Relaxed point defects in LaCuCdP2 (P3m1)

Each is one defect in a periodic cell, named by the atoms that it adds and removes. Nearby atoms may have rearranged, and its site needn't be the most stable one. Unless it was free, the lattice is the bulk crystal's, which may come from another functional.

Cu in place of one P atom (Cd10Cu11La10P19, charge +1, atomic moments summing to 0.5 μB), loosely relaxed in r2SCAN:
50
Lattice="6.237 3.6009 7.1404 -4.158 7.2019 7.1404 -4.158 -7.2019 7.1404" pbc="T T T"
Cd -2.159 1.102 4.304
Cd 2.148 1.056 4.299
Cu -0.002 2.446 4.952
P -2.104 -1.228 5.369
P 4.086 2.411 5.358
La -2.079 -3.62 7.136
La -4.142 0.004 7.14
La -2.068 3.634 7.132
La 2.085 3.632 7.13
La 0.006 -0.056 7.161
P 0.023 -2.395 8.901
P -2.036 1.211 8.887
P 2.106 1.209 8.885
P -4.123 4.797 8.895
P 0.032 4.811 8.912
P 4.17 4.796 8.914
P -4.13 -2.419 8.973
Cu 0.028 2.409 9.213
Cu -2.071 -1.206 9.321
Cu 2.116 -1.213 9.313
Cu -4.122 2.396 9.3
Cu 4.179 2.386 9.289
Cu -2.055 5.994 9.289
Cu 2.093 6.01 9.322
Cu -4.148 -4.817 9.482
Cd -0.034 -2.382 11.468
Cd -4.192 -2.251 11.53
Cd -6.287 1.227 11.469
Cd -2.1 1.244 11.457
Cd 2.028 1.199 11.459
Cd -4.196 4.787 11.466
Cd -0.006 4.793 11.474
Cd 2.033 8.418 11.477
P -6.301 -1.161 12.521
P 2.042 -1.188 12.51
P -2.074 -1.149 12.503
P -4.187 2.397 12.501
P -0.01 2.408 12.519
P -2.101 5.953 12.528
P 2.102 6.006 12.496
La -4.144 0 14.264
La 0.006 0.011 14.275
La -2.077 3.575 14.266
La 0.002 7.183 14.276
P -6.237 1.209 16.061
P -2.052 1.204 16.067
P 0.03 4.801 16.053
Cu -4.131 2.397 16.433
Cu 0.025 2.405 16.437
La -2.079 3.597 21.399

Cu in place of one P atom (Cd10Cu11La10P19, charge -1, atomic moments summing to 1.4 μB), loosely relaxed in r2SCAN:
50
Lattice="6.237 3.6009 7.1404 -4.158 7.2019 7.1404 -4.158 -7.2019 7.1404" pbc="T T T"
Cd -2.086 1.207 4.371
Cd 2.05 1.205 4.366
Cu -0.01 2.406 5.308
P -2.122 -1.234 5.375
P 4.166 2.41 5.356
La -4.146 0.001 7.119
La -0.005 -0.003 7.08
La -2.076 3.606 7.076
La 2.092 3.607 7.086
La -2.081 -3.608 7.167
La -4.149 7.202 7.159
P -4.126 -2.384 8.924
P 0.028 -2.379 8.915
P -2.047 1.212 8.91
P 2.103 1.207 8.913
P -4.124 4.796 8.915
P 0.026 4.799 8.91
P 4.182 4.782 8.942
Cu 0.016 2.406 9.153
Cu -2.065 -1.187 9.273
Cu 2.108 -1.191 9.26
Cu -4.12 2.407 9.25
Cu 4.172 2.391 9.272
Cu -2.056 5.994 9.276
Cu 2.105 5.975 9.314
Cu -4.123 -4.798 9.578
Cd -4.172 -2.412 11.503
Cd -0.021 -2.387 11.475
Cd -6.267 1.221 11.476
Cd -2.109 1.215 11.47
Cd 2.029 1.191 11.472
Cd -4.204 4.791 11.477
Cd -0.044 4.77 11.466
Cd 2.07 8.403 11.48
P -6.254 -1.172 12.505
P -2.079 -1.173 12.515
P 2.059 -1.201 12.539
P -4.182 2.398 12.536
P -0.024 2.386 12.547
P -2.098 5.974 12.506
P 2.03 5.992 12.497
La -4.139 -0.01 14.28
La 0.019 -0.02 14.313
La -2.085 3.599 14.275
La 0.008 7.21 14.256
P -6.209 1.196 16.069
P -2.041 1.199 16.065
P 0.034 4.816 16.054
Cu -4.131 2.394 16.449
Cu 0.028 2.414 16.426

Cu in place of one P atom (Cd10Cu11La10P19, charge -3, atomic moments summing to 0.4 μB), relaxed in r2SCAN:
50
Lattice="6.237 3.6009 7.1404 -4.158 7.2019 7.1404 -4.158 -7.2019 7.1404" pbc="T T T"
La 0.017 0.012 0.031
Cd -2.023 1.228 4.45
Cd 1.987 1.24 4.451
P 4.223 2.414 5.348
P -2.155 -1.295 5.398
Cu -0.009 2.404 5.417
La -0.01 0.009 7.015
La -2.092 3.61 6.993
La 2.089 3.595 7.038
La -2.079 -3.618 7.202
P 0.032 -2.376 8.927
P -2.059 1.231 8.896
P 2.087 1.213 8.918
P -4.135 4.794 8.912
P 0.024 4.791 8.899
P -4.106 -2.37 8.964
Cu -0.003 2.406 9.045
P 4.181 4.775 8.97
Cu 2.092 -1.175 9.219
Cu -4.142 2.415 9.178
Cu 4.165 2.39 9.246
Cu -2.054 5.979 9.244
Cu -2.06 -1.167 9.259
Cu 2.106 5.965 9.311
Cu -4.112 -4.817 9.493
Cd -0.005 -2.378 11.492
Cd -2.105 1.241 11.454
Cd 2.007 1.176 11.471
Cd -6.272 1.251 11.474
Cd -4.224 4.783 11.472
Cd -0.049 4.756 11.452
Cd 2.091 8.396 11.48
Cd -4.135 -2.478 11.598
P -6.258 -1.126 12.481
P -2.028 -1.113 12.534
P -2.1 5.924 12.496
P 1.98 5.991 12.508
P 2.065 -1.199 12.573
P -4.18 2.398 12.559
P -0.025 2.386 12.565
La 2.087 3.594 14.243
La -0.027 7.235 14.206
La -4.146 -0.019 14.264
La -2.082 3.598 14.283
La 0.047 -0.03 14.356
P 0.023 4.828 16.048
P -6.178 1.169 16.106
P -2.033 1.193 16.066
Cu 0.044 2.414 16.447
Cu -4.134 2.375 16.47

Cu in place of one La atom (Cd10Cu11La9P20, charge -2), loosely relaxed in r2SCAN:
50
Lattice="6.237 3.6009 7.1404 -4.158 7.2019 7.1404 -4.158 -7.2019 7.1404" pbc="T T T"
Cu 0.023 -0.018 1.658
Cd -2.114 1.201 4.303
Cd 2.078 1.211 4.304
P 4.135 2.39 5.297
P -2.097 -1.2 5.388
P -0.024 2.393 5.386
La 2.152 3.611 7.043
La -2.097 -3.68 7.087
La 0.003 -0.017 7.115
La -2.114 3.66 7.057
P -4.12 -2.414 8.864
P 0.015 -2.403 8.885
P -2.043 1.217 8.884
P 2.116 1.232 8.851
P -4.123 4.816 8.919
P 0.035 4.794 8.876
P 4.216 4.792 8.888
Cu 4.146 2.387 9.138
Cu -4.135 -4.767 9.191
Cu -2.058 -1.216 9.244
Cu 0.03 2.419 9.194
Cu -2.021 5.955 9.168
Cu 2.08 5.998 9.248
Cu 2.117 -1.187 9.324
Cu -4.131 2.375 9.272
Cd -4.221 -2.409 11.441
Cd -2.102 1.2 11.448
Cd 2.056 1.208 11.435
Cd -0.056 4.804 11.448
Cd 0.033 -2.425 11.48
Cd -6.312 1.158 11.489
Cd -4.191 4.78 11.467
Cd 2.062 8.454 11.471
P 2.068 -1.16 12.414
P -6.244 -1.214 12.463
P -2.096 -1.207 12.456
P -4.174 2.377 12.503
P -0.027 2.405 12.499
P -2.104 5.987 12.541
P 2.046 6 12.476
La 0.042 -0.074 14.208
La -4.207 -0.008 14.229
La 2.079 3.597 14.248
La 0.04 7.253 14.225
La -2.077 3.589 14.29
P -6.246 1.166 16.029
P -2.036 1.164 16.011
P 0.041 4.811 16.029
Cu 0.027 2.377 16.409
Cu -4.103 2.394 16.533

Cu in place of one La atom (Cd10Cu11La9P20, charge -1, atomic moments summing to 0.7 μB), loosely relaxed in r2SCAN:
50
Lattice="6.237 3.6009 7.1404 -4.158 7.2019 7.1404 -4.158 -7.2019 7.1404" pbc="T T T"
Cu 0.042 -0.021 1.656
Cd -2.118 1.199 4.308
Cd 2.056 1.206 4.306
P 4.124 2.387 5.26
P -2.103 -1.198 5.385
P -0.032 2.399 5.378
La 2.138 3.616 7.016
La -2.112 3.658 7.048
La -2.105 -3.674 7.058
La -0.013 -0.014 7.105
P -4.132 -2.427 8.865
P 0.004 -2.409 8.889
P -2.042 1.215 8.888
P 2.127 1.232 8.851
P -4.14 4.824 8.916
P 0.05 4.78 8.878
P 4.222 4.763 8.889
Cu 4.169 2.392 9.114
Cu -4.117 -4.772 9.212
Cu 0.045 2.411 9.209
Cu -2.058 -1.223 9.256
Cu 2.123 -1.182 9.329
Cu -4.121 2.379 9.29
Cu -1.984 5.959 9.251
Cu 2.107 6.007 9.266
Cd -4.228 -2.399 11.438
Cd -2.102 1.205 11.447
Cd 2.054 1.21 11.432
Cd 0.025 -2.415 11.48
Cd -6.32 1.16 11.485
Cd -4.201 4.78 11.469
Cd -0.053 4.796 11.45
Cd 2.07 8.45 11.473
P 2.06 -1.161 12.412
P -6.251 -1.206 12.467
P -2.102 -1.203 12.452
P -4.18 2.379 12.497
P -0.024 2.403 12.502
P -2.113 5.984 12.522
P 2.048 5.998 12.471
La 0.029 -0.062 14.189
La -4.199 -0.016 14.215
La 2.082 3.606 14.247
La 0.034 7.234 14.184
La -2.085 3.58 14.284
P -6.265 1.154 16.031
P -2.041 1.16 16.015
P 0.035 4.822 16.027
Cu 0.031 2.391 16.424
Cu -4.068 2.415 16.593

Cd in place of one P atom (Cd11Cu10La10P19, charge +1, atomic moments summing to 0.9 μB), loosely relaxed in r2SCAN:
50
Lattice="6.237 3.6009 7.1404 -4.158 7.2019 7.1404 -4.158 -7.2019 7.1404" pbc="T T T"
Cd -2.394 1.043 4.293
Cd 2.32 1.028 4.32
Cd -0.028 2.397 4.86
P -2.12 -1.236 5.399
P 4.18 2.405 5.395
La -2.059 -3.607 7.116
La 2.115 3.614 7.14
La 0.007 -0.061 7.178
La -4.15 0.009 7.166
La -2.121 3.622 7.17
P -4.117 -2.418 8.944
P 0.029 -2.4 8.921
P -2.041 1.211 8.913
P 2.103 1.22 8.917
P -4.134 4.804 8.928
P 0.038 4.804 8.918
P 4.202 4.808 8.922
Cu -4.109 -4.796 9.236
Cu 0.023 2.409 9.216
Cu -2.053 -1.213 9.336
Cu 4.184 2.395 9.3
Cu -2.051 6.005 9.302
Cu 2.106 6.008 9.304
Cu 2.109 -1.209 9.366
Cu -4.139 2.392 9.35
Cd -0.03 -2.408 11.486
Cd -4.187 -2.078 11.461
Cd -6.284 1.232 11.493
Cd -2.079 1.248 11.474
Cd 2.027 1.185 11.486
Cd -4.196 4.802 11.49
Cd -0.039 4.774 11.487
Cd 2.08 8.398 11.491
P -2.063 -1.153 12.519
P 2.04 -1.199 12.522
P -4.173 2.395 12.505
P -0.002 2.404 12.539
P -6.278 -1.156 12.551
P -2.102 5.95 12.552
P 2.018 6.013 12.558
La -4.136 0.001 14.288
La 0.004 0.015 14.261
La -2.061 3.596 14.287
La -0.014 7.186 14.311
P -6.209 1.208 16.066
P -2.042 1.199 16.08
P 0.021 4.797 16.085
Cu 0.023 2.394 16.446
Cu -4.13 2.399 16.453
La -2.075 3.585 21.399

Cd in place of one P atom (Cd11Cu10La10P19, charge +3), loosely relaxed in r2SCAN:
50
Lattice="6.237 3.6009 7.1404 -4.158 7.2019 7.1404 -4.158 -7.2019 7.1404" pbc="T T T"
Cd 0.014 2.413 4.621
P -2.073 -1.191 5.391
P 4.12 2.421 5.426
La -2.033 -3.603 7.066
La -4.152 0.031 7.179
La 2.144 3.629 7.236
La 0.023 -0.065 7.261
La -2.122 3.616 7.271
P -4.127 -2.439 8.901
P 0.024 -2.412 8.929
P -2.045 1.189 8.933
P 2.114 1.215 8.942
P -4.122 4.798 8.942
P 0.04 4.812 8.941
P 4.209 4.825 8.928
Cu -4.14 -4.785 9.136
Cu -2.055 -1.229 9.326
Cu 0.029 2.404 9.288
Cu -2.058 6.008 9.349
Cu 2.088 6.054 9.337
Cu 2.117 -1.234 9.403
Cu -4.143 2.374 9.422
Cu 4.212 2.376 9.352
Cd -4.206 -1.817 11.314
Cd 3.666 4.564 11.346
Cd -1.587 8.102 11.331
Cd -0.035 -2.408 11.484
Cd -6.294 1.199 11.508
Cd -2.082 1.218 11.493
Cd 2.05 1.182 11.504
Cd -4.18 4.792 11.497
Cd -0.04 4.782 11.512
Cd 2.06 8.421 11.495
P -2.102 -1.225 12.538
P 2.04 -1.205 12.529
P -4.175 2.379 12.481
P -0.005 2.405 12.519
P -6.269 -1.226 12.586
P -2.121 5.99 12.559
P 2.053 6.039 12.56
La -0.026 0.047 14.22
La 2.081 10.757 14.244
La -4.149 0.008 14.309
La -2.071 3.584 14.281
La -0.014 7.179 14.361
P -6.255 1.239 16.051
P -2.054 1.22 16.086
P 0.019 4.782 16.098
Cu -4.131 2.414 16.434
Cu 0.009 2.396 16.423

Cd in place of one P atom (Cd11Cu10La10P19, charge -1, atomic moments summing to 0.9 μB), relaxed in r2SCAN:
50
Lattice="6.237 3.6009 7.1404 -4.158 7.2019 7.1404 -4.158 -7.2019 7.1404" pbc="T T T"
Cd -2.289 1.041 4.342
Cd 2.234 1.028 4.327
Cd -0.022 2.388 5.028
P -2.147 -1.287 5.417
P 4.157 2.404 5.378
La -0.004 -0.057 7.137
La -2.099 3.635 7.07
La 2.102 3.631 7.09
La -4.151 7.198 7.141
La -2.076 -3.612 7.166
La -4.151 -0.01 7.154
P 0.035 -2.397 8.937
P -2.038 1.224 8.904
P 2.103 1.215 8.917
P -4.125 4.806 8.932
P 0.023 4.806 8.916
P 4.183 4.79 8.933
P -4.104 -2.387 8.953
Cu 0.019 2.417 9.119
Cu -2.057 5.989 9.248
Cu -4.124 -4.805 9.329
Cu -2.056 -1.191 9.302
Cu 2.116 -1.201 9.305
Cu -4.114 2.407 9.26
Cu 4.173 2.397 9.261
Cu 2.099 5.983 9.3
Cd -0.03 -2.388 11.492
Cd 1.998 1.185 11.475
Cd -6.278 1.268 11.489
Cd -2.088 1.278 11.462
Cd -4.212 4.797 11.488
Cd -0.05 4.78 11.472
Cd 2.068 8.404 11.495
Cd -4.144 -2.21 11.559
P 2.045 -1.193 12.54
P -6.289 -1.115 12.505
P -2.024 -1.087 12.533
P -4.176 2.407 12.543
P 2.007 6.002 12.531
P -0.013 2.415 12.558
P -2.101 5.923 12.571
La -4.134 -0.002 14.27
La 0.026 0.003 14.318
La -2.068 3.579 14.305
La 0.007 7.202 14.291
P -6.21 1.184 16.06
P -2.041 1.192 16.088
P 0.04 4.807 16.076
Cu -4.134 2.384 16.449
Cu 0.047 2.396 16.483

Cd in place of one P atom (Cd11Cu10La10P19, charge -3), loosely relaxed in r2SCAN:
50
Lattice="6.237 3.6009 7.1404 -4.158 7.2019 7.1404 -4.158 -7.2019 7.1404" pbc="T T T"
Cd -2.246 1.106 4.422
Cd 2.168 1.142 4.412
Cd -0.029 2.406 5.186
P -2.161 -1.313 5.432
P 4.237 2.405 5.384
La -2.152 3.643 7.026
La 2.124 3.623 7.048
La -4.152 -0.003 7.133
La -0.016 -0.039 7.058
La -2.071 -3.625 7.185
La -4.132 7.208 7.17
P -4.097 -2.371 8.929
P 0.025 -2.398 8.945
P -2.056 1.233 8.907
P 2.088 1.217 8.932
P 0.022 4.792 8.908
Cu 0.003 2.412 8.979
P -4.138 4.809 8.959
P 4.195 4.784 8.979
Cu 2.077 -1.178 9.244
Cu -4.14 2.416 9.209
Cu 4.153 2.407 9.22
Cu -2.052 5.977 9.232
Cu -2.055 -1.17 9.257
Cu 2.108 5.961 9.298
Cu -4.085 -4.819 9.397
Cd 0.002 -2.4 11.498
Cd -4.134 -2.255 11.541
Cd 1.996 1.18 11.476
Cd -6.264 1.274 11.494
Cd -2.086 1.26 11.458
Cd -0.074 4.748 11.455
Cd -4.222 4.785 11.499
Cd 2.095 8.385 11.487
P -6.267 -1.112 12.489
P -2.009 -1.103 12.535
P -2.098 5.915 12.535
P 1.942 5.988 12.534
P 2.061 -1.198 12.565
P -4.165 2.396 12.571
P -0.022 2.391 12.585
La -4.129 -0.016 14.279
La 0.043 -0.023 14.349
La -2.078 3.596 14.303
La -0.011 7.23 14.257
P -6.175 1.165 16.082
P -2.027 1.188 16.079
P 0.02 4.823 16.076
Cu -4.129 2.372 16.471
Cu 0.044 2.409 16.453

Cd in place of one P atom (Cd11Cu10La10P19, charge +2, atomic moments summing to 0.4 μB), loosely relaxed in r2SCAN:
50
Lattice="6.237 3.6009 7.1404 -4.158 7.2019 7.1404 -4.158 -7.2019 7.1404" pbc="T T T"
Cd -2.376 1.025 4.275
Cd 0.058 2.428 4.733
P -2.115 -1.227 5.394
P 4.112 2.419 5.416
La -2.056 -3.602 7.088
La -0.012 -0.072 7.23
La -4.155 0.005 7.162
La -2.099 3.609 7.199
La 2.124 3.649 7.223
P -4.125 -2.43 8.935
P 0.016 -2.408 8.924
P -2.047 1.202 8.922
P 2.109 1.213 8.924
P -4.125 4.798 8.926
P 0.024 4.812 8.941
P 4.188 4.814 8.913
Cu -4.161 -4.797 9.191
Cu -2.067 -1.22 9.333
Cu 0.026 2.403 9.258
Cu 4.203 2.382 9.345
Cu -2.068 5.997 9.296
Cu 2.107 -1.227 9.386
Cu -4.139 2.376 9.372
Cu 2.085 6.037 9.353
Cd -1.606 8.087 11.327
Cd -4.162 -1.97 11.415
Cd -0.048 -2.398 11.485
Cd -6.289 1.21 11.496
Cd 2.022 1.187 11.493
Cd -2.084 1.251 11.484
Cd -4.201 4.797 11.488
Cd -0.038 4.787 11.507
Cd 2.062 8.422 11.498
P 2.035 -1.207 12.51
P -2.068 -1.149 12.542
P -4.18 2.393 12.49
P -0.01 2.416 12.53
P 2.053 6.025 12.539
P -6.27 -1.195 12.567
P -2.132 5.977 12.569
La -4.139 0.011 14.299
La -0.024 0.025 14.25
La -2.067 3.575 14.285
La -0.014 7.176 14.345
P -6.259 1.235 16.053
P -2.051 1.213 16.091
P 0.019 4.785 16.085
Cu -4.132 2.408 16.431
Cu 0.018 2.395 16.436
La -2.089 3.582 21.39

Cd in place of one P atom (Cd11Cu10La10P19, charge -2, atomic moments summing to 0.4 μB), relaxed in r2SCAN:
50
Lattice="6.237 3.6009 7.1404 -4.158 7.2019 7.1404 -4.158 -7.2019 7.1404" pbc="T T T"
Cd -2.272 1.092 4.409
Cd 2.19 1.118 4.414
Cd -0.035 2.407 5.068
P -2.167 -1.305 5.413
P 4.237 2.406 5.384
La -4.159 -0.01 7.141
La -0.011 -0.034 7.063
La -2.128 3.634 7.053
La 2.105 3.616 7.063
La -2.063 -3.617 7.175
La -4.14 7.208 7.162
P 0.031 -2.387 8.933
P -2.047 1.227 8.901
P 2.086 1.217 8.918
P -4.135 4.802 8.936
P 0.024 4.795 8.906
P -4.098 -2.384 8.952
P 4.19 4.786 8.96
Cu 0.008 2.412 9.076
Cu -4.127 2.409 9.242
Cu -4.093 -4.811 9.326
Cu -2.056 -1.179 9.268
Cu 2.094 -1.188 9.258
Cu 4.165 2.398 9.258
Cu -2.054 5.99 9.261
Cu 2.106 5.971 9.302
Cd -0.01 -2.398 11.492
Cd 1.992 1.168 11.472
Cd -6.28 1.271 11.487
Cd -2.086 1.262 11.458
Cd -4.221 4.793 11.488
Cd -0.06 4.752 11.46
Cd 2.098 8.382 11.49
Cd -4.138 -2.214 11.557
P -6.276 -1.107 12.505
P -2.011 -1.098 12.54
P -4.172 2.4 12.548
P -2.096 5.909 12.535
P 2.052 -1.198 12.562
P -0.016 2.394 12.57
P 1.953 5.993 12.551
La -4.133 -0.011 14.28
La 0.036 -0.014 14.336
La -2.073 3.589 14.297
La -0.017 7.219 14.267
P -6.175 1.176 16.086
P -2.031 1.19 16.083
P 0.029 4.816 16.073
Cu -4.128 2.38 16.47
Cu 0.045 2.401 16.473

Cd in place of one La atom (Cd11Cu10La9P20, charge -1), loosely relaxed in r2SCAN:
50
Lattice="6.237 3.6009 7.1404 -4.158 7.2019 7.1404 -4.158 -7.2019 7.1404" pbc="T T T"
Cd 0.033 -0.012 0.168
Cd -2.069 1.178 4.356
Cd 2.066 1.23 4.371
P -2.096 -1.219 5.429
P -0.024 2.418 5.44
P 4.19 2.425 5.375
La -2.088 -3.663 7.127
La -4.148 -0.01 7.124
La 0.014 -0.007 7.146
La -2.092 3.634 7.134
La 2.142 3.619 7.109
P -4.132 -2.421 8.926
P 0.031 -2.401 8.904
P -2.043 1.204 8.916
P 2.147 1.224 8.915
P 0.034 4.8 8.914
P 4.202 4.807 8.942
P -4.116 4.792 8.961
Cu 4.264 2.445 9.137
Cu -4.135 -4.853 9.179
Cu -2.09 6.013 9.22
Cu -2.061 -1.218 9.265
Cu 2.124 -1.192 9.278
Cu -4.135 2.372 9.288
Cu 0.043 2.406 9.253
Cu 2.076 6.011 9.256
Cd -4.268 -2.392 11.496
Cd -0.041 -2.403 11.467
Cd -6.287 1.187 11.462
Cd -2.115 1.197 11.477
Cd 2.078 1.151 11.486
Cd -4.176 4.824 11.505
Cd -0.034 4.79 11.475
Cd 2.045 8.398 11.451
P 2.052 -1.273 12.535
P -2.137 -1.199 12.5
P -4.184 2.393 12.515
P -0.012 2.375 12.51
P 2.068 5.987 12.504
P -6.361 -1.161 12.572
P -2.081 6.003 12.559
La 0.014 -0.068 14.246
La 0.041 7.237 14.246
La -4.219 -0.01 14.27
La -2.074 3.596 14.264
P -2.038 1.185 16.019
P 0.035 4.801 16.037
P -6.225 1.188 16.107
Cu 0.02 2.383 16.382
Cu -4.108 2.4 16.468

Cd in place of one Cu atom (Cd20Cu18La19P38, charge +1), relaxed in r2SCAN:
95
Lattice="10.395 -3.6009 -7.1404 -2.079 10.8028 -7.1404 12.474 0 7.1404" pbc="T T T"
Cu 10.406 5.963 -12.122
Cd 12.483 4.792 -9.954
Cd 8.32 4.794 -9.946
Cd 6.142 8.335 -9.905
P 8.326 2.4 -8.905
P 12.48 2.398 -8.914
P 6.244 5.977 -8.9
P 10.405 5.994 -8.919
P 14.554 6.005 -8.945
La 10.395 3.633 -7.168
La 16.596 7.177 -7.175
La 8.299 0.005 -7.144
La 12.492 0.007 -7.147
La 6.234 3.598 -7.134
La 14.554 3.605 -7.148
La 4.153 7.192 -7.126
La 8.315 7.194 -7.141
La 12.48 7.196 -7.132
P 8.197 -2.479 -5.361
P 12.576 -2.471 -5.361
P 6.232 1.19 -5.351
P 14.543 1.194 -5.357
P 10.388 1.319 -5.357
P 8.308 4.806 -5.366
P 12.47 4.804 -5.36
P 16.619 4.782 -5.363
P 20.786 4.791 -5.358
P 2.079 8.385 -5.364
P 6.237 8.402 -5.373
P 10.386 8.4 -5.37
P 14.536 8.392 -5.36
P 4.157 4.792 -5.349
Cu 6.196 -1.205 -4.975
Cu 14.592 -1.201 -4.971
Cu 4.156 2.389 -4.962
Cu 8.289 2.422 -4.971
Cu 12.493 2.424 -4.981
Cu 16.625 2.389 -4.974
Cu 18.696 5.945 -4.959
Cu 6.236 6 -4.976
Cu 10.391 6.007 -4.971
Cu 14.556 5.988 -4.958
Cu 4.16 9.601 -4.965
Cu 8.321 9.603 -4.99
Cu 2.082 5.983 -4.944
Cd 10.388 -1.207 -4.595
Cd 12.6 -2.444 -2.767
Cd 16.653 -2.386 -2.811
Cd 2.076 1.21 -2.791
Cd 6.241 1.218 -2.799
Cd 14.569 1.222 -2.8
Cd 18.716 1.21 -2.798
Cd 10.41 1.343 -2.761
Cd 0.004 4.79 -2.789
Cd 4.169 4.807 -2.797
Cd 8.323 4.826 -2.807
Cd 12.489 4.821 -2.803
Cd 16.632 4.795 -2.805
Cd 6.25 8.406 -2.816
Cd 10.402 8.407 -2.809
Cd 14.547 8.402 -2.806
P 10.41 -1.19 -1.858
P 6.235 -1.191 -1.773
P 14.59 -1.179 -1.76
P 18.724 -1.193 -1.767
P 4.163 2.405 -1.767
P 8.308 2.426 -1.761
P 16.643 2.406 -1.765
P 6.243 6.012 -1.778
P 10.406 6.008 -1.777
P 14.568 6.009 -1.773
P 8.324 9.608 -1.776
P 12.479 9.607 -1.77
P 0.007 2.401 -1.714
P 12.506 2.428 -1.749
La 4.188 -0.021 -0.027
La 8.312 0.01 -0.003
La 12.486 0.006 -0.002
La 16.629 0.004 0.009
La 6.24 3.609 0.002
La 10.392 3.612 0.015
La 14.565 3.609 0.012
La 8.312 7.193 -0.004
La 12.481 7.189 -0.001
La 10.393 10.774 -0.009
P 6.244 1.194 1.772
P 10.394 1.195 1.783
P 14.543 1.195 1.793
P 8.309 4.796 1.79
P 12.471 4.792 1.798
Cu 14.542 -1.206 2.161
Cu 8.319 2.394 2.174
Cu 12.474 2.398 2.153
Cu 10.398 5.999 2.175
Cd 10.412 1.211 4.343

Cu in place of one Cd atom (Cd18Cu20La19P38, charge -1), loosely relaxed in r2SCAN:
95
Lattice="10.395 -3.6009 -7.1404 -2.079 10.8028 -7.1404 12.474 0 7.1404" pbc="T T T"
La 8.352 7.217 -14.151
Cu 10.405 6.038 -11.854
Cd 8.327 4.805 -9.919
Cd 12.478 4.788 -9.92
Cd 6.227 8.415 -9.917
P 10.405 6.12 -9.057
P 8.325 2.393 -8.903
P 12.47 2.377 -8.889
P 6.221 5.994 -8.92
P 14.573 5.994 -8.927
La 10.39 3.627 -7.176
La 8.338 7.208 -7.225
La 12.448 7.208 -7.229
La 8.329 -0.019 -7.09
La 6.23 3.588 -7.14
La 14.542 3.589 -7.15
La 4.15 7.2 -7.128
La 16.632 7.193 -7.139
La 12.474 -0.057 -7.014
P 6.206 1.176 -5.361
P 10.38 1.234 -5.357
P 8.31 4.801 -5.379
P 12.456 4.815 -5.385
P 16.607 4.79 -5.36
P 6.25 8.384 -5.377
P 10.388 8.391 -5.374
P 14.522 8.386 -5.372
P 8.285 -2.418 -5.33
P 14.542 1.208 -5.341
P 4.158 4.78 -5.349
P 20.77 4.776 -5.33
P 2.089 8.377 -5.334
P 12.466 -2.413 -5.165
Cu 6.198 -1.221 -4.982
Cu 4.148 2.365 -4.99
Cu 8.299 2.402 -4.991
Cu 12.457 2.434 -4.974
Cu 16.615 2.394 -4.967
Cu 6.251 5.993 -5.002
Cu 10.386 6.013 -5.028
Cu 14.519 5.999 -5.021
Cu 4.185 9.596 -4.969
Cu 8.327 9.578 -5.029
Cu 2.087 5.975 -4.945
Cu 18.684 5.975 -4.929
Cu 10.43 -1.243 -4.689
Cu 14.505 -1.235 -4.717
Cd 16.639 -2.399 -2.799
Cd 2.078 1.199 -2.786
Cd 6.213 1.204 -2.791
Cd 10.399 1.201 -2.8
Cd 14.545 1.192 -2.788
Cd 18.723 1.199 -2.796
Cd 0.011 4.769 -2.78
Cd 4.158 4.787 -2.782
Cd 8.327 4.805 -2.81
Cd 12.474 4.829 -2.816
Cd 16.61 4.805 -2.801
Cd 6.277 8.405 -2.809
Cd 10.41 8.425 -2.799
Cd 14.543 8.425 -2.796
Cu 12.485 -2.399 -2.648
P 10.499 -1.259 -1.932
P 14.457 -1.266 -1.921
P 18.723 -1.201 -1.767
P 8.308 2.396 -1.77
P 12.473 2.422 -1.779
P 16.628 2.395 -1.775
P 6.244 5.995 -1.764
P 10.399 6.013 -1.76
P 14.543 6.014 -1.753
P 6.223 -1.19 -1.74
P 0.009 2.388 -1.712
P 4.146 2.395 -1.726
P 8.34 9.612 -1.734
P 12.472 9.612 -1.719
La 12.469 -0.039 -0.086
La 8.341 -0.026 -0.036
La 16.594 -0.033 -0.043
La 6.21 3.579 0.04
La 10.389 3.595 -0.002
La 14.548 3.596 0.005
La 8.316 7.198 0.009
La 12.469 7.22 0.049
La 4.117 0.015 0.115
P 6.262 1.177 1.783
P 10.404 1.173 1.768
P 14.537 1.171 1.778
P 8.304 4.783 1.786
P 12.465 4.778 1.795
Cu 14.537 -1.221 2.119
Cu 12.478 2.372 2.125
Cu 8.33 2.364 2.157
Cu 10.388 5.982 2.174
Cd 10.425 1.197 4.343
